Relaxed structures from a DFT study of an O vacancy near the interface of amorphous Al2O3 on amorphous SiO2

They can include metastable forms and reference structures, such as a clean host or a free molecule. Learned potentials proposed many of the starting structures, and made any amorphous part.

A reaction's end (Al52H2O147Si35), relaxed in r2SCAN:
236
Lattice="11 0 0 0 11 0 0 0 24.3453" pbc="T T T"
Al 2.387 8.399 0.046
Al 5.346 0.996 0.134
Al 2.494 2.905 0.15
O 2.872 6.334 0.207
Si 7.126 7.417 0.242
O 1.043 1.943 0.362
Si 8.897 5.152 0.409
O 4.193 8.693 0.358
O 4.071 2.16 0.513
Al 5.993 4.816 0.581
O 2.386 10.285 0.591
Al 0.881 0.204 0.746
Al 10.515 2.805 0.836
O 7.646 4.347 1.133
O 9.436 1.533 1.16
O 6.065 6.544 1.171
Al 9.849 7.756 1.236
O 8.091 8.31 1.242
Al 3.837 9.999 1.612
O 5.135 0.186 1.738
O 9.539 6.033 1.65
O 1.863 7.992 1.697
O 2.626 3.698 1.776
Al 2.377 6.309 1.941
O 5.431 4.111 2.074
Al 4.164 2.953 2.185
O 10.916 3.539 2.391
O 0.625 10.855 2.495
Al 8.508 1.272 2.555
O 10.517 8.529 2.603
Al 7.409 9.099 2.82
O 7.497 10.841 2.772
Al 5.428 6.779 2.91
O 5.798 8.469 2.942
Al 1.258 9.181 2.879
Al 7.127 4.114 2.997
Al 10.312 5.137 2.997
O 1.182 5.533 2.961
O 7.085 2.274 3.095
Al 1.505 3.683 3.212
O 3.683 6.436 3.185
O 3.065 9.863 3.181
Al 5.928 0.864 3.256
O 4.417 1.99 3.63
O 8.754 4.376 3.692
Al 0.325 0.862 3.908
O 9.613 1.372 3.947
O 1.65 1.995 3.912
O 6.361 5.616 3.918
O 8.389 8.398 4.078
O 10.158 6.272 4.32
Al 10.193 7.997 4.335
O 2.769 4.068 4.437
O 0.976 8.539 4.52
Al 3.871 10.275 4.683
O 5.553 10.829 4.672
Al 3.028 5.755 4.786
Al 3.166 2.334 4.992
Al 9.417 2.42 5.367
O 10.863 3.411 5.358
Al 9.137 5.208 5.356
O 0.254 10.885 5.437
O 3.004 0.525 5.596
O 3.563 8.792 5.613
O 4.407 5.723 5.825
Al 6.222 5.947 5.752
Al 7.88 8.222 5.783
O 7.991 6.4 5.989
Al 1.878 8.322 5.973
O 8.381 3.669 6.062
O 1.996 6.586 6.142
O 6.103 7.742 6.149
O 7.975 10.051 6.094
Al 6.503 0.037 6.22
O 9.822 8.346 6.198
Al 9.69 10.452 6.42
Al 1.6 0.142 6.577
O 6.557 1.678 6.597
O 9.515 1.269 6.69
O 3.553 2.963 6.678
O 10.301 5.531 6.741
Al 4.728 8.519 6.894
Al 0.009 3.982 6.989
O 6.108 4.603 7.012
Al 7.116 3.176 7.144
O 5.592 9.999 7.25
Al 4.351 4.559 7.268
O 1.703 9.508 7.35
Al 9.848 6.971 7.642
O 1.292 1.481 7.656
O 1.577 4.25 7.663
Al 1.862 5.959 7.877
O 10.169 10.515 8.138
Al 2.538 2.811 8.228
Al 10.536 1.357 8.274
O 10.149 3.153 8.32
O 3.568 5.885 8.351
O 0.487 6.99 8.486
O 4.013 8.732 8.533
O 8.873 8.188 8.65
O 8.726 5.751 8.752
O 7.383 3.317 8.943
O 4.277 3.623 8.966
Al 2.444 9.373 9.014
Al 5.735 9.616 8.989
Al 9 4.083 9.295
Al 9.012 9.828 9.292
O 7.343 10.434 9.27
Al 7.812 7.061 9.471
O 5.058 0.106 9.71
O 6.261 7.937 9.659
Al 5.853 3.66 9.825
O 1.961 2.731 9.919
O 2.432 10.85 9.962
O 10.858 1.1 10.091
Al 3.73 5.33 10.139
O 1.754 5.456 10.166
Al 0.68 6.887 10.271
O 1.903 8.215 10.325
O 5.624 5.287 10.411
Al 6.668 0.669 10.497
Al 1.588 1.238 10.782
O 9.798 4.159 10.846
O 8.289 1.242 10.944
Si 9.648 0.342 11.021
O 5.91 2.407 11.088
O 4.014 6.865 11.135
Al 4.033 10.823 11.112
O 7.809 6.714 11.19
Al 5.872 6.945 11.239
O 10.323 7.322 11.235
Al 1.521 3.942 11.26
H 7.318 9.313 11.456
Si 2.942 7.978 11.637
H 8.034 9.474 11.568
O 3.324 4.146 11.68
O 3.699 9.319 11.896
O 5.789 10.948 11.938
O 3.095 0.975 12.066
O 0.943 2.333 12.16
O 7.582 3.982 12.195
Si 9.083 7 12.214
Si 9.178 4.211 12.341
O 10.254 0.465 12.547
Si 6.436 2.954 12.585
O 0.91 4.933 12.595
O 1.996 7.358 12.774
O 6.04 7.739 12.809
O 9.321 5.648 13.052
Si 10.759 1.871 13.211
O 9.681 3.041 13.298
O 5.313 3.859 13.325
Si 3.706 4.012 13.278
O 8.632 8.131 13.274
Si 6.105 0.241 13.498
O 6.864 1.69 13.506
Si 1.641 5.961 13.568
Si 3.253 1.089 13.701
Si 7.1 8.381 13.834
O 3.115 2.675 14.004
O 3.073 5.295 14.046
O 6.928 10.003 14.09
O 4.669 0.489 14.199
O 2.154 0.179 14.444
O 0.088 1.609 14.763
O 0.675 6.387 14.772
O 7 7.722 15.3
Si 1.045 0.587 15.554
O 0.266 10.318 16.132
Si 10.975 6.503 16.206
O 9.791 5.418 16.45
O 10.321 7.968 16.438
O 1.772 1.331 16.764
Si 6.847 7.831 16.893
O 1.129 6.276 17.303
O 5.388 7.253 17.277
Si 10.675 9.317 17.252
O 7.059 9.409 17.34
O 8.137 1.183 17.606
O 7.801 6.728 17.593
O 1.671 3.735 17.668
Si 8.84 5.513 17.77
O 3.173 8.274 17.917
O 8.185 4.012 17.966
O 9.431 9.976 18.022
Si 1.835 2.202 18.098
Si 7.95 10.586 18.084
Si 1.844 5.218 18.27
O 3.407 5.649 18.297
Si 4.195 7.076 18.313
O 0.688 8.969 18.447
Si 8 2.516 18.595
O 3.274 1.978 18.813
O 9.755 6.047 19.005
Si 2.186 8.968 18.983
O 0.722 1.677 19.18
O 6.513 2.288 19.235
O 2.636 10.482 19.207
O 7.29 10.771 19.567
O 1.109 5.202 19.724
Si 3.319 0.762 19.885
O 9.046 2.415 19.855
O 4.693 7.25 19.862
O 4.824 0.403 20.214
Si 6.328 0.952 20.157
Si 10.669 5.711 20.299
O 2.312 8.11 20.352
Si 0.783 1.368 20.789
O 9.711 4.683 21.093
Si 3.639 7.517 21.072
O 2.369 1.182 21.155
Si 9.584 3.11 21.232
O 10.932 0.095 21.279
O -0.001 6.803 21.409
O 0.091 2.6 21.565
O 6.621 1.342 21.667
O 3.345 6.191 21.93
O 4.286 8.627 22.052
O 9.916 8.946 22.13
O 8.591 2.79 22.461
Si 10.088 10.488 22.54
Si 0.017 7.855 22.619
O 8.643 0.176 22.742
Si 7.711 1.485 22.836
O 1.526 8.353 22.921
O 2.48 4.06 23.254
Si 3.417 5.357 23.309
Si 5.048 9.146 23.346
O 5.116 10.718 23.368
O 6.465 8.365 23.499
O 4.951 4.906 23.599
O 8.006 6.233 23.874
O 10.832 10.505 23.957
O 10.505 7.351 24.068
O 6.877 1.721 24.196
O 10.009 4.177 24.215

A reaction's end (Al52H2O147Si35), relaxed in r2SCAN:
236
Lattice="11 0 0 0 11 0 0 0 24.3453" pbc="T T T"
Al 2.394 8.423 0.029
Al 5.362 0.993 0.126
Al 2.503 2.906 0.125
O 2.885 6.344 0.185
Si 7.125 7.417 0.271
O 1.047 1.953 0.353
Si 8.898 5.149 0.403
O 4.199 8.703 0.356
O 4.074 2.146 0.489
Al 5.998 4.815 0.576
O 2.397 10.3 0.584
Al 0.888 0.214 0.742
Al 10.514 2.798 0.84
O 7.65 4.343 1.126
O 9.447 1.519 1.182
O 6.056 6.537 1.182
Al 9.843 7.764 1.228
O 8.084 8.293 1.287
O 9.555 6.034 1.63
Al 3.845 10.011 1.61
O 5.149 0.192 1.736
O 2.65 3.696 1.75
O 1.855 8.003 1.671
Al 2.387 6.326 1.918
O 5.442 4.083 2.057
Al 4.176 2.928 2.164
O 10.923 3.528 2.395
O 0.627 10.859 2.488
Al 8.517 1.239 2.574
O 10.496 8.538 2.601
O 7.501 10.812 2.805
O 1.188 5.532 2.913
Al 5.429 6.771 2.924
Al 7.422 9.065 2.908
Al 1.256 9.186 2.861
Al 7.131 4.09 2.983
Al 10.328 5.142 2.97
O 5.798 8.457 2.97
O 7.097 2.254 3.099
Al 1.529 3.683 3.17
O 3.679 6.439 3.177
O 3.077 9.874 3.177
Al 5.937 0.848 3.265
O 4.428 1.992 3.63
O 8.764 4.372 3.658
Al 0.343 0.873 3.906
O 1.681 1.989 3.859
O 6.356 5.584 3.914
O 9.613 1.325 3.972
O 8.375 8.363 4.185
O 10.177 6.247 4.316
Al 10.191 7.982 4.328
O 2.75 4.077 4.427
O 1.006 8.52 4.473
Al 3.87 10.274 4.691
O 5.556 10.838 4.702
Al 3.014 5.765 4.776
Al 3.16 2.344 4.976
Al 9.119 5.154 5.306
Al 9.433 2.318 5.427
O 10.906 3.24 5.428
O 0.291 10.89 5.44
O 3.014 0.542 5.6
O 3.536 8.806 5.637
Al 6.22 5.927 5.74
O 4.39 5.71 5.818
O 8.377 3.594 6.031
O 8.012 6.339 5.991
Al 7.886 8.202 5.973
Al 1.831 8.332 5.97
O 1.971 6.589 6.13
O 6.079 7.697 6.135
O 8.016 10.073 6.105
Al 6.521 0.018 6.246
O 9.988 8.371 6.151
Al 9.755 10.374 6.419
Al 1.621 0.164 6.584
O 6.569 1.637 6.722
O 3.509 2.962 6.675
O 10.285 5.426 6.7
O 9.543 1.185 6.762
Al 4.721 8.49 6.891
Al 10.99 3.892 7.022
O 6.087 4.572 6.991
Al 7.123 3.172 7.164
Al 4.324 4.549 7.254
O 5.63 9.946 7.268
O 1.671 9.528 7.356
Al 9.769 6.884 7.511
O 1.262 1.443 7.721
O 1.542 4.233 7.694
Al 1.81 5.953 7.846
O 8.347 8.122 7.922
O 10.072 10.403 8.232
Al 10.493 1.3 8.336
Al 2.521 2.809 8.255
O 3.52 5.871 8.341
O 10.112 3.116 8.388
O 0.407 6.991 8.439
O 3.976 8.745 8.53
O 8.852 5.862 8.84
O 7.39 3.414 8.961
O 4.243 3.6 8.958
Al 2.402 9.38 9.012
Al 5.654 9.596 9.018
Al 8.738 9.574 8.978
Al 9.015 4.151 9.347
O 7.28 10.421 9.342
Al 7.854 7.21 9.469
O 4.999 0.118 9.708
O 6.223 7.963 9.7
Al 5.825 3.678 9.813
O 1.897 2.729 9.941
O 2.388 10.85 9.981
Al 3.681 5.34 10.137
H 8.868 8.452 10.119
O 10.809 1.01 10.166
O 1.703 5.46 10.162
Al 0.628 6.883 10.222
O 1.853 8.212 10.304
O 5.552 5.278 10.421
Al 6.599 0.674 10.499
Al 1.572 1.243 10.822
O 8.24 1.248 10.888
O 9.796 4.166 10.917
H 9.483 10.04 10.907
O 5.891 2.413 11.075
O 3.971 6.877 11.115
Al 3.986 10.82 11.114
Si 9.603 0.485 11.179
O 7.755 6.63 11.164
Al 5.851 6.939 11.218
Al 1.462 3.965 11.268
O 10.347 7.251 11.286
Si 2.897 7.979 11.621
O 3.271 4.155 11.677
O 3.642 9.326 11.893
O 5.773 10.922 11.931
O 3.064 0.992 12.068
O 0.9 2.347 12.194
O 7.578 3.966 12.216
Si 9.02 7.029 12.164
Si 9.154 4.284 12.406
Si 6.406 2.966 12.577
O 0.873 4.936 12.624
O 10.124 0.62 12.701
O 1.969 7.374 12.774
O 5.991 7.748 12.789
O 9.223 5.733 13.103
O 8.552 8.275 13.083
Si 10.752 1.996 13.324
O 5.278 3.866 13.306
Si 3.67 4.033 13.268
O 9.695 3.179 13.422
Si 6.065 0.248 13.491
O 6.833 1.692 13.485
Si 1.614 5.984 13.568
Si 3.217 1.115 13.704
Si 7.063 8.413 13.779
O 3.081 2.698 14.005
O 3.051 5.318 14.041
O 6.872 10.018 14.104
O 4.632 0.51 14.187
O 2.11 0.211 14.442
O 0.658 6.421 14.772
O 0.119 1.716 14.859
O 7.066 7.729 15.245
Si 1.051 0.629 15.599
Si 10.97 6.532 16.209
O 0.247 10.368 16.155
O 9.797 5.436 16.449
O 10.319 7.999 16.442
O 1.83 1.328 16.803
Si 6.872 7.847 16.839
O 5.396 7.303 17.221
O 1.137 6.306 17.292
Si 10.68 9.34 17.267
O 7.094 9.425 17.29
O 8.153 1.194 17.599
O 7.793 6.733 17.566
O 1.724 3.764 17.652
Si 8.84 5.527 17.764
O 3.209 8.344 17.915
O 8.192 4.022 17.965
Si 1.876 2.239 18.115
O 9.443 9.987 18.056
Si 7.96 10.594 18.071
Si 1.864 5.254 18.254
O 3.421 5.707 18.273
Si 4.222 7.129 18.285
O 0.711 8.979 18.441
Si 8.009 2.524 18.591
O 3.307 2.011 18.841
O 9.753 6.076 18.994
Si 2.204 9.001 18.99
O 0.749 1.746 19.196
O 6.52 2.289 19.226
O 2.61 10.522 19.249
O 7.278 10.767 19.544
O 1.116 5.225 19.702
O 4.73 7.28 19.835
Si 3.328 0.791 19.912
O 9.054 2.423 19.852
Si 6.332 0.951 20.147
O 4.829 0.4 20.219
Si 10.677 5.734 20.282
O 2.344 8.116 20.341
Si 0.8 1.407 20.8
O 9.722 4.7 21.069
Si 3.675 7.521 21.053
O 2.386 1.237 21.18
Si 9.579 3.131 21.228
O 10.973 0.109 21.26
O 0.005 6.822 21.395
O 0.075 2.61 21.591
O 6.63 1.336 21.656
O 3.377 6.189 21.903
O 4.315 8.619 22.051
O 9.929 8.974 22.102
O 8.56 2.838 22.443
Si 10.116 10.513 22.519
Si 0.019 7.877 22.605
O 8.684 0.227 22.715
Si 7.719 1.508 22.821
O 1.531 8.365 22.906
O 2.492 4.068 23.234
Si 3.432 5.364 23.291
Si 5.065 9.146 23.349
O 5.13 10.719 23.36
O 6.481 8.373 23.523
O 4.963 4.908 23.588
O 8.001 6.239 23.884
O 10.853 10.518 23.939
O 10.492 7.383 24.051
O 6.89 1.724 24.186
O 10.008 4.167 24.214

A reaction's end (Al52H2O147Si35), relaxed in r2SCAN:
236
Lattice="11 0 0 0 11 0 0 0 24.3453" pbc="T T T"
Al 2.387 8.402 0.049
Al 5.346 0.999 0.137
Al 2.494 2.909 0.154
O 2.872 6.336 0.21
Si 7.126 7.42 0.246
O 1.043 1.946 0.365
Si 8.897 5.155 0.413
O 4.194 8.695 0.363
O 4.071 2.164 0.517
Al 5.993 4.819 0.584
O 2.387 10.288 0.594
Al 0.882 0.207 0.749
Al 10.515 2.808 0.839
O 7.646 4.35 1.137
O 9.436 1.536 1.163
O 6.065 6.547 1.175
Al 9.849 7.759 1.239
O 8.091 8.313 1.246
Al 3.838 10.002 1.616
O 5.135 0.189 1.741
O 9.54 6.036 1.653
O 1.862 7.994 1.7
O 2.626 3.702 1.779
Al 2.377 6.311 1.944
O 5.431 4.114 2.078
Al 4.164 2.957 2.188
O 10.916 3.542 2.394
O 0.625 10.858 2.498
Al 8.508 1.275 2.558
O 10.517 8.533 2.606
Al 7.409 9.102 2.824
O 7.497 10.844 2.776
Al 5.428 6.783 2.913
O 5.797 8.472 2.946
Al 1.258 9.184 2.882
Al 7.127 4.117 3
Al 10.312 5.14 3
O 1.182 5.536 2.965
O 7.085 2.277 3.098
Al 1.505 3.686 3.216
O 3.683 6.439 3.188
O 3.065 9.866 3.184
Al 5.928 0.867 3.259
O 4.417 1.993 3.634
O 8.755 4.379 3.695
Al 0.325 0.865 3.911
O 9.614 1.376 3.949
O 1.65 1.998 3.914
O 6.362 5.62 3.921
O 8.389 8.401 4.081
O 10.158 6.276 4.322
Al 10.193 8 4.338
O 2.769 4.071 4.44
O 0.976 8.542 4.523
Al 3.871 10.277 4.686
O 5.553 10.832 4.675
Al 3.028 5.758 4.789
Al 3.166 2.337 4.995
Al 9.418 2.424 5.369
O 10.863 3.415 5.36
Al 9.137 5.211 5.359
O 0.254 10.888 5.439
O 3.005 0.528 5.599
O 3.563 8.795 5.615
O 4.407 5.726 5.827
Al 6.222 5.95 5.754
Al 7.88 8.225 5.785
O 7.991 6.403 5.992
Al 1.878 8.324 5.975
O 8.381 3.672 6.065
O 1.996 6.588 6.144
O 7.974 10.054 6.097
Al 6.503 0.04 6.223
O 6.104 7.745 6.151
O 9.822 8.348 6.201
Al 9.69 10.456 6.422
Al 1.6 0.144 6.58
O 6.557 1.68 6.6
O 9.515 1.272 6.692
O 3.553 2.966 6.681
O 10.301 5.534 6.742
Al 4.728 8.521 6.896
Al 0.009 3.985 6.991
O 6.108 4.606 7.014
Al 7.116 3.179 7.146
Al 4.351 4.562 7.271
O 5.591 10.002 7.252
O 1.703 9.511 7.353
Al 9.848 6.973 7.645
O 1.293 1.484 7.658
O 1.577 4.253 7.666
Al 1.862 5.962 7.88
O 10.169 10.518 8.14
Al 2.538 2.814 8.231
Al 10.536 1.36 8.276
O 10.149 3.155 8.322
O 3.568 5.888 8.353
O 0.487 6.992 8.488
O 4.013 8.735 8.535
O 8.874 8.191 8.653
O 8.726 5.753 8.754
O 7.383 3.32 8.945
O 4.276 3.626 8.968
Al 2.444 9.375 9.017
Al 5.735 9.618 8.991
Al 9.001 4.086 9.297
Al 9.012 9.83 9.293
O 7.343 10.437 9.272
Al 7.812 7.063 9.473
O 5.058 0.108 9.713
O 6.261 7.94 9.662
Al 5.854 3.662 9.827
O 1.961 2.733 9.922
O 2.432 10.852 9.965
O 10.858 1.102 10.094
Al 3.731 5.332 10.141
O 1.755 5.458 10.168
Al 0.68 6.89 10.274
O 1.903 8.217 10.327
O 5.625 5.29 10.413
Al 6.668 0.671 10.5
Al 1.587 1.24 10.784
O 9.798 4.161 10.848
O 8.289 1.244 10.947
Si 9.648 0.343 11.024
O 5.91 2.41 11.09
O 4.014 6.867 11.137
Al 4.033 10.826 11.115
O 7.809 6.714 11.192
Al 5.872 6.947 11.241
O 10.324 7.322 11.238
Al 1.521 3.945 11.263
H 7.316 9.314 11.46
Si 2.943 7.98 11.639
H 8.032 9.474 11.568
O 3.324 4.148 11.683
O 3.699 9.322 11.898
O 5.789 10.951 11.94
O 3.096 0.978 12.069
O 0.943 2.334 12.163
O 7.583 3.984 12.198
Si 9.083 7.001 12.216
Si 9.178 4.213 12.343
O 10.255 0.467 12.549
Si 6.436 2.957 12.587
O 0.91 4.935 12.598
O 1.997 7.36 12.776
O 6.041 7.743 12.81
O 9.32 5.65 13.055
Si 10.759 1.872 13.213
O 9.682 3.043 13.3
O 5.314 3.862 13.327
Si 3.706 4.014 13.28
O 8.632 8.133 13.276
Si 6.105 0.243 13.5
O 6.863 1.693 13.508
Si 1.641 5.963 13.57
Si 3.254 1.091 13.703
Si 7.101 8.383 13.836
O 3.116 2.677 14.006
O 3.073 5.296 14.049
O 6.93 10.006 14.091
O 4.67 0.49 14.202
O 2.155 0.182 14.448
O 0.086 1.609 14.765
O 0.674 6.389 14.774
O 6.999 7.725 15.301
Si 1.046 0.589 15.558
O 0.272 10.318 16.137
Si 10.975 6.506 16.208
O 10.319 7.971 16.441
O 9.791 5.42 16.453
O 1.769 1.337 16.767
Si 6.848 7.834 16.895
O 1.13 6.28 17.304
O 5.388 7.259 17.281
Si 10.675 9.319 17.255
O 7.061 9.413 17.341
O 8.137 1.187 17.608
O 7.801 6.731 17.595
O 1.673 3.74 17.671
Si 8.84 5.516 17.773
O 3.175 8.281 17.922
O 8.185 4.015 17.97
O 9.433 9.981 18.023
Si 1.835 2.207 18.101
Si 7.951 10.59 18.086
Si 1.844 5.224 18.272
O 3.407 5.656 18.3
Si 4.196 7.082 18.317
O 0.687 8.968 18.451
Si 8 2.519 18.598
O 3.274 1.981 18.814
O 9.755 6.052 19.006
Si 2.185 8.972 18.988
O 0.723 1.686 19.185
O 6.513 2.291 19.238
O 2.63 10.487 19.214
O 7.29 10.774 19.569
O 1.11 5.208 19.727
Si 3.318 0.766 19.888
O 9.046 2.418 19.858
O 4.695 7.255 19.866
O 4.823 0.404 20.214
Si 6.327 0.953 20.159
Si 10.669 5.716 20.302
O 2.313 8.113 20.356
Si 0.784 1.374 20.793
O 9.712 4.687 21.093
Si 3.64 7.52 21.076
O 2.37 1.191 21.159
Si 9.582 3.114 21.235
O 10.938 0.097 21.282
O 10.998 6.808 21.411
O 0.087 2.602 21.572
O 6.62 1.341 21.67
O 3.346 6.193 21.934
O 4.286 8.629 22.057
O 9.916 8.951 22.133
O 8.584 2.798 22.461
Si 10.091 10.493 22.543
Si 0.017 7.859 22.622
O 8.648 0.185 22.742
Si 7.71 1.49 22.837
O 1.525 8.356 22.924
O 2.48 4.063 23.257
Si 3.417 5.36 23.312
Si 5.048 9.149 23.35
O 5.114 10.721 23.372
O 6.465 8.369 23.504
O 4.952 4.909 23.602
O 8.005 6.236 23.878
O 10.833 10.508 23.96
O 10.503 7.355 24.071
O 6.876 1.724 24.198
O 10.008 4.179 24.217

A reaction's end (Al52H2O147Si35), relaxed in r2SCAN:
236
Lattice="11 0 0 0 11 0 0 0 24.3453" pbc="T T T"
Al 2.396 8.425 0.034
Al 5.364 0.996 0.131
Al 2.506 2.909 0.129
O 2.887 6.346 0.189
Si 7.127 7.419 0.275
O 1.049 1.955 0.358
Si 8.9 5.151 0.407
O 4.201 8.704 0.361
O 4.076 2.148 0.494
Al 6 4.816 0.58
O 2.399 10.302 0.589
Al 0.891 0.217 0.746
Al 10.516 2.8 0.845
O 7.652 4.344 1.131
O 9.449 1.521 1.186
O 6.058 6.539 1.186
Al 9.845 7.766 1.232
O 8.086 8.296 1.291
O 9.558 6.036 1.634
Al 3.848 10.013 1.615
O 5.151 0.194 1.741
O 1.857 8.005 1.675
O 2.652 3.699 1.754
Al 2.389 6.328 1.922
O 5.444 4.085 2.061
Al 4.178 2.93 2.169
O 10.925 3.531 2.399
O 0.629 10.861 2.492
Al 8.518 1.242 2.579
O 10.497 8.541 2.605
O 7.503 10.814 2.809
O 1.19 5.535 2.919
Al 5.431 6.773 2.928
Al 7.424 9.068 2.911
Al 1.258 9.188 2.865
Al 7.133 4.093 2.987
Al 10.33 5.144 2.974
O 5.8 8.46 2.974
O 7.099 2.256 3.104
Al 1.531 3.685 3.174
O 3.681 6.442 3.181
O 3.079 9.876 3.182
Al 5.939 0.851 3.27
O 4.431 1.995 3.635
O 8.766 4.374 3.663
Al 0.345 0.875 3.91
O 1.683 1.992 3.863
O 6.358 5.587 3.918
O 9.615 1.328 3.976
O 8.376 8.366 4.189
O 10.179 6.25 4.32
Al 10.193 7.985 4.332
O 2.752 4.08 4.432
O 1.007 8.523 4.477
Al 3.872 10.276 4.696
O 5.558 10.84 4.706
Al 3.015 5.768 4.78
Al 3.162 2.347 4.98
Al 9.121 5.157 5.31
Al 9.435 2.321 5.43
O 10.908 3.244 5.431
O 0.292 10.893 5.445
O 3.016 0.545 5.604
O 3.538 8.808 5.642
Al 6.222 5.93 5.744
O 4.391 5.713 5.822
O 8.379 3.597 6.036
O 8.014 6.342 5.996
Al 7.888 8.205 5.977
Al 1.832 8.335 5.974
O 1.973 6.591 6.135
O 6.08 7.7 6.139
O 8.018 10.076 6.109
O 9.99 8.374 6.155
Al 6.523 0.021 6.25
Al 9.757 10.377 6.423
Al 1.623 0.167 6.588
O 6.57 1.64 6.726
O 3.511 2.964 6.68
O 10.287 5.429 6.704
O 9.545 1.189 6.766
Al 4.722 8.493 6.895
Al 10.992 3.895 7.026
O 6.089 4.575 6.995
Al 7.125 3.175 7.168
Al 4.326 4.552 7.258
O 5.631 9.949 7.272
O 1.672 9.531 7.36
Al 9.771 6.887 7.514
O 1.263 1.446 7.726
O 1.544 4.236 7.698
Al 1.812 5.956 7.851
O 8.348 8.126 7.926
O 10.073 10.406 8.236
Al 10.495 1.304 8.34
Al 2.523 2.812 8.259
O 3.522 5.875 8.344
O 10.114 3.119 8.392
O 0.408 6.995 8.443
O 3.978 8.748 8.535
O 8.854 5.866 8.844
O 7.392 3.418 8.965
O 4.244 3.604 8.962
Al 2.404 9.384 9.016
Al 5.655 9.6 9.022
Al 8.739 9.578 8.982
O 7.281 10.425 9.346
Al 9.017 4.154 9.35
Al 7.855 7.213 9.473
O 5 0.122 9.712
O 6.224 7.966 9.704
Al 5.827 3.682 9.817
O 1.898 2.732 9.945
O 2.389 10.854 9.985
Al 3.683 5.344 10.14
H 8.87 8.455 10.123
O 10.811 1.013 10.17
O 1.705 5.464 10.165
Al 0.629 6.887 10.226
O 1.855 8.216 10.308
O 5.554 5.282 10.425
Al 6.6 0.678 10.503
Al 1.573 1.247 10.826
O 8.242 1.251 10.892
O 9.797 4.17 10.92
H 9.484 10.044 10.911
O 5.892 2.417 11.078
O 3.972 6.88 11.119
Al 3.987 10.825 11.118
Si 9.605 0.489 11.183
O 7.757 6.635 11.168
Al 5.852 6.943 11.222
Al 1.463 3.969 11.271
O 10.349 7.255 11.29
Si 2.898 7.983 11.624
O 3.272 4.159 11.68
O 3.644 9.33 11.897
O 5.774 10.926 11.935
O 3.065 0.995 12.072
O 0.902 2.351 12.198
O 7.58 3.97 12.219
Si 9.021 7.033 12.168
Si 9.155 4.287 12.41
Si 6.408 2.97 12.581
O 0.875 4.941 12.627
O 10.126 0.624 12.705
O 1.97 7.379 12.778
O 5.992 7.752 12.793
O 9.225 5.737 13.107
O 8.553 8.28 13.086
Si 10.753 2 13.328
O 5.279 3.87 13.309
Si 3.671 4.037 13.272
O 9.697 3.183 13.426
Si 6.067 0.253 13.495
O 6.835 1.696 13.489
Si 1.615 5.988 13.571
Si 3.218 1.119 13.708
Si 7.064 8.417 13.783
O 3.082 2.702 14.008
O 3.053 5.322 14.045
O 6.873 10.022 14.108
O 4.634 0.514 14.191
O 2.112 0.215 14.448
O 0.658 6.424 14.775
O 0.12 1.72 14.863
O 7.067 7.733 15.248
Si 1.052 0.633 15.604
Si 10.972 6.535 16.212
O 0.248 10.371 16.158
O 10.32 8.003 16.446
O 9.799 5.439 16.453
O 1.829 1.332 16.809
Si 6.873 7.851 16.843
O 5.398 7.308 17.226
O 1.138 6.31 17.295
Si 10.681 9.343 17.271
O 7.096 9.429 17.293
O 8.155 1.197 17.604
O 7.795 6.736 17.569
O 1.728 3.769 17.656
Si 8.841 5.53 17.768
O 3.212 8.351 17.921
O 8.194 4.026 17.97
Si 1.878 2.244 18.12
O 9.445 9.991 18.061
Si 7.962 10.598 18.075
Si 1.867 5.259 18.258
O 3.423 5.713 18.277
Si 4.224 7.135 18.29
O 0.713 8.983 18.444
Si 8.01 2.527 18.596
O 3.309 2.013 18.845
O 9.755 6.081 18.997
Si 2.205 9.005 18.996
O 0.752 1.753 19.203
O 6.522 2.292 19.232
O 2.608 10.526 19.259
O 7.28 10.77 19.548
O 1.118 5.23 19.706
O 4.732 7.285 19.84
Si 3.33 0.796 19.918
O 9.055 2.426 19.856
O 4.83 0.403 20.222
Si 6.333 0.954 20.151
Si 10.679 5.739 20.285
O 2.345 8.117 20.345
Si 0.803 1.413 20.807
O 9.725 4.704 21.073
Si 3.677 7.523 21.058
O 2.39 1.245 21.186
Si 9.579 3.135 21.233
O 10.98 0.111 21.266
O 0.006 6.827 21.398
O 0.074 2.612 21.599
O 6.631 1.337 21.661
O 3.379 6.191 21.907
O 4.315 8.621 22.056
O 9.931 8.979 22.107
O 8.557 2.845 22.446
Si 10.12 10.517 22.523
Si 0.021 7.881 22.609
O 8.69 0.235 22.718
Si 7.72 1.513 22.825
O 1.532 8.368 22.911
O 2.494 4.07 23.238
Si 3.434 5.367 23.295
Si 5.067 9.148 23.353
O 5.133 10.72 23.365
O 6.483 8.374 23.526
O 4.965 4.91 23.593
O 8.003 6.24 23.889
O 10.855 10.521 23.944
O 10.492 7.386 24.054
O 6.892 1.727 24.191
O 10.011 4.169 24.218
